Relaxed surfaces of CaMnO3 (Pnma)

Miller indices refer to the conventional cell with roughly a = 5.4 Å, b = 7.6 Å, c = 5.3 Å. A slab's termination, or an adsorbate's site, needn't be the most stable one. Unless it was free, the lattice is the bulk crystal's, which may come from another functional.

A (101) slab (8 Ca, 8 Mn and 24 O atoms), relaxed in r2SCAN:
40
Lattice="7.42 0 0 0 7.4303 0 0 0 22.4561" pbc="T T F"
O 0.328 7.283 7.507
O 3.382 7.284 7.507
Ca 1.855 1.554 7.757
Ca 1.855 5.712 7.877
O 1.854 3.607 8.721
O 3.867 1.907 9.029
O 7.262 1.906 9.03
Mn 3.769 7.407 9.209
Mn 7.361 7.407 9.208
O 5.565 7.215 9.265
Mn 3.713 3.652 9.447
Mn 7.417 3.652 9.446
O 0.22 5.538 9.549
O 3.489 5.538 9.55
O 1.855 0.199 9.649
O 5.565 3.874 9.605
Ca 5.565 1.948 10.981
O 0.344 3.429 11.146
O 3.365 3.428 11.146
Ca 5.565 5.658 11.089
O 4.055 0.227 11.31
O 7.076 0.226 11.31
Ca 1.855 5.428 11.367
Ca 1.855 1.707 11.475
O 5.565 3.456 12.807
O 3.931 5.548 12.906
O 7.2 5.548 12.907
O 1.855 7.211 12.851
Mn 0.003 0.003 13.01
Mn 3.707 0.003 13.009
Mn 0.059 3.679 13.248
Mn 3.652 3.678 13.247
O 1.855 3.871 13.191
O 0.158 1.749 13.426
O 3.553 1.748 13.427
O 5.566 0.048 13.735
Ca 5.565 5.374 14.579
Ca 5.565 2.102 14.699
O 4.038 3.802 14.949
O 7.092 3.802 14.949

A (101) slab with H added as an adsorbate (8 Ca, 1 H, 8 Mn and 24 O atoms, net moment 1 μB), relaxed in r2SCAN with the first 24 atoms held:
41
Lattice="7.42 0 0 0 7.4303 0 0 0 22.4561" pbc="T T F"
O 0.328 7.283 6.257
O 3.382 7.284 6.257
Ca 1.855 1.554 6.507
Ca 1.855 5.712 6.627
O 1.854 3.607 7.471
O 3.867 1.907 7.779
O 7.262 1.906 7.78
O 5.565 7.215 8.015
Mn 3.769 7.407 7.959
Mn 7.361 7.407 7.958
Mn 3.713 3.652 8.197
Mn 7.417 3.652 8.196
O 0.22 5.538 8.299
O 3.489 5.538 8.3
O 1.855 0.199 8.399
O 5.565 3.874 8.355
Ca 5.565 1.948 9.731
Ca 5.565 5.658 9.839
O 0.344 3.429 9.896
O 3.365 3.428 9.896
O 4.055 0.227 10.06
O 7.076 0.226 10.06
Ca 1.855 5.428 10.117
Ca 1.855 1.707 10.225
O 5.596 3.468 11.586
O 3.949 5.537 11.649
O 7.213 5.522 11.627
O 1.896 7.207 11.647
Mn 0.075 3.652 11.787
Mn 0.018 7.419 11.801
Mn 3.713 7.425 11.762
Mn 3.649 3.675 11.974
O 1.853 3.892 12.006
O 0.164 1.788 12.137
O 3.58 1.764 12.157
O 5.564 0.024 12.56
Ca 5.587 5.35 13.268
Ca 5.568 2.077 13.404
O 4.056 3.796 13.695
O 7.194 3.795 13.772
H 0.697 3.75 14.043

A (101) slab with H added as an adsorbate (8 Ca, 1 H, 8 Mn and 24 O atoms, net moment 1 μB), relaxed in r2SCAN with the first 24 atoms held:
41
Lattice="7.42 0 0 0 7.4303 0 0 0 22.4561" pbc="T T F"
O 0.328 7.283 6.257
O 3.382 7.284 6.257
Ca 1.855 1.554 6.507
Ca 1.855 5.712 6.627
O 1.854 3.607 7.471
O 3.867 1.907 7.779
O 7.262 1.906 7.78
O 5.565 7.215 8.015
Mn 3.769 7.407 7.959
Mn 7.361 7.407 7.958
Mn 3.713 3.652 8.197
Mn 7.417 3.652 8.196
O 0.22 5.538 8.299
O 3.489 5.538 8.3
O 1.855 0.199 8.399
O 5.565 3.874 8.355
Ca 5.565 1.948 9.731
Ca 5.565 5.658 9.839
O 0.344 3.429 9.896
O 3.365 3.428 9.896
O 4.055 0.227 10.06
O 7.076 0.226 10.06
Ca 1.855 5.428 10.117
Ca 1.855 1.707 10.225
O 5.567 3.42 11.52
O 3.999 5.53 11.63
O 7.158 5.527 11.656
O 1.943 7.186 11.682
Mn 3.723 0.008 11.774
Mn 7.406 0.001 11.847
Mn 3.761 3.671 11.924
Mn 7.372 3.669 11.939
O 0.16 1.808 12.15
O 3.549 1.804 12.111
O 1.858 3.998 12.161
O 5.494 0.063 12.673
H 1.863 4.235 13.1
Ca 5.561 5.418 13.378
Ca 5.561 2.097 13.495
O 4.04 3.817 13.659
O 7.08 3.821 13.676

A (101) slab (8 Ca, 8 Mn and 24 O atoms), relaxed in HSE06+D4 with the first 24 atoms held:
40
Lattice="7.42 0 0 0 7.4303 0 0 0 22.4561" pbc="T T F"
O 0.328 7.283 6.257
O 3.382 7.284 6.257
Ca 1.855 1.554 6.507
Ca 1.855 5.712 6.627
O 1.854 3.607 7.471
O 3.867 1.907 7.779
O 7.262 1.906 7.78
O 5.565 7.215 8.015
Mn 3.769 7.407 7.959
Mn 7.361 7.407 7.958
Mn 3.713 3.652 8.197
Mn 7.417 3.652 8.196
O 0.22 5.538 8.299
O 3.489 5.538 8.3
O 1.855 0.199 8.399
O 5.565 3.874 8.355
Ca 5.565 1.948 9.731
Ca 5.565 5.658 9.839
O 0.344 3.429 9.896
O 3.365 3.428 9.896
O 4.055 0.227 10.06
O 7.076 0.226 10.06
Ca 1.855 5.428 10.117
Ca 1.855 1.707 10.225
O 5.565 3.466 11.55
O 3.923 5.548 11.646
O 7.207 5.549 11.647
O 1.855 7.227 11.574
Mn 0.003 0.005 11.746
Mn 3.707 0.005 11.745
O 1.855 3.855 11.916
Mn 0.06 3.683 11.984
Mn 3.651 3.683 11.983
O 0.143 1.743 12.155
O 3.567 1.742 12.156
O 5.566 0.041 12.467
Ca 5.565 5.369 13.299
Ca 5.565 2.098 13.418
O 4.038 3.8 13.67
O 7.092 3.801 13.671

A (101) slab with H added as an adsorbate (8 Ca, 1 H, 8 Mn and 24 O atoms, net moment 1 μB), relaxed in HSE06+D4 with the first 24 atoms held:
41
Lattice="7.42 0 0 0 7.4303 0 0 0 22.4561" pbc="T T F"
O 0.328 7.283 6.257
O 3.382 7.284 6.257
Ca 1.855 1.554 6.507
Ca 1.855 5.712 6.627
O 1.854 3.607 7.471
O 3.867 1.907 7.779
O 7.262 1.906 7.78
O 5.565 7.215 8.015
Mn 3.769 7.407 7.959
Mn 7.361 7.407 7.958
Mn 3.713 3.652 8.197
Mn 7.417 3.652 8.196
O 0.22 5.538 8.299
O 3.489 5.538 8.3
O 1.855 0.199 8.399
O 5.565 3.874 8.355
Ca 5.565 1.948 9.731
Ca 5.565 5.658 9.839
O 0.344 3.429 9.896
O 3.365 3.428 9.896
O 4.055 0.227 10.06
O 7.076 0.226 10.06
Ca 1.855 5.428 10.117
Ca 1.855 1.707 10.225
O 5.597 3.475 11.596
O 3.96 5.524 11.623
O 7.197 5.513 11.639
O 1.971 7.213 11.659
Mn 0.05 3.655 11.83
Mn 3.72 7.421 11.764
Mn 7.407 7.416 11.836
Mn 3.641 3.674 11.968
O 1.836 3.88 11.959
O 0.12 1.813 12.135
O 3.599 1.791 12.104
O 5.47 0.008 12.723
Ca 5.547 5.352 13.275
Ca 5.525 2.067 13.404
O 4.018 3.796 13.679
O 7.205 3.814 13.739
H 0.699 3.772 14.035
